Relaxed crystal structures

Ni(ClO4)Cl (C2/c), relaxed in r2SCAN+U:
{"group": "C2/c", "cell": {"a": 7.539, "b": 7.911, "c": 7.948, "beta": 121.31}, "sites": [["Ni", "4b", 0, 0.5, 0], ["Cl", "4e", 0, 0.1658, 0.25], ["Cl", "4e", 0, 0.6431, 0.25], ["O", "8f", 0.1675, 0.0603, 0.3928], ["O", "8f", 0.0776, 0.2696, 0.1517]]}

NiCr2O7 (Cmcm), relaxed in r2SCAN+U:
{"group": "Cmcm", "cell": {"a": 5.496, "b": 8.912, "c": 12.934}, "sites": [["Ni", "4a", 0, 0, 0], ["Cr", "8f", 0, 0.356, 0.1235], ["O", "8f", 0, 0.2161, 0.0457], ["O", "4c", 0, 0.2875, 0.25], ["O", "16h", 0.2398, 0.4575, 0.1051]]}

NiCr2O7 (P21/c), relaxed in r2SCAN+U:
{"group": "P2_1/n", "cell": {"a": 5.177, "b": 13.357, "c": 8.449, "beta": 88.69}, "sites": [["Ni", "4e", 0.2839, 0.3483, 0.3563], ["Cr", "4e", 0.8048, 0.5187, 0.2967], ["Cr", "4e", 0.7827, 0.193, 0.4547], ["O", "4e", 0.5947, 0.4383, 0.3571], ["O", "4e", 0.0821, 0.4649, 0.2701], ["O", "4e", 0.4905, 0.2352, 0.4493], ["O", "4e", 0.9697, 0.2616, 0.3452], ["O", "4e", 0.1715, 0.3926, 0.5745], ["O", "4e", 0.3847, 0.3094, 0.1333], ["O", "4e", 0.7082, 0.5695, 0.117]]}

NiCr2O7 (Pnma), relaxed in r2SCAN+U:
{"group": "Pbnm", "cell": {"a": 5.297, "b": 9.264, "c": 13.22}, "sites": [["Ni", "4a", 0, 0, 0], ["Cr", "8d", 0.9831, 0.3255, 0.1237], ["O", "8d", 0.0166, 0.154, 0.1071], ["O", "8d", 0.1821, 0.413, 0.0558], ["O", "8d", 0.699, 0.3719, 0.0934], ["O", "4c", 0.0398, 0.3685, 0.25]]}

NiCr2O7 (P21/c), relaxed in r2SCAN+U:
{"group": "P2_1/c", "cell": {"a": 5.158, "b": 7.121, "c": 16.114, "beta": 89.93}, "sites": [["Ni", "4e", 0.2518, 0.9331, 0.8647], ["Cr", "4e", 0.7473, 0.2079, 0.9284], ["Cr", "4e", 0.7339, 0.6183, 0.8341], ["O", "4e", 0.5684, 0.0941, 0.8637], ["O", "4e", 0.0467, 0.1479, 0.9157], ["O", "4e", 0.4535, 0.7122, 0.8182], ["O", "4e", 0.9329, 0.7753, 0.8671], ["O", "4e", 0.345, 0.836, 0.9781], ["O", "4e", 0.16, 0.0222, 0.7499], ["O", "4e", 0.7069, 0.4488, 0.9123]]}
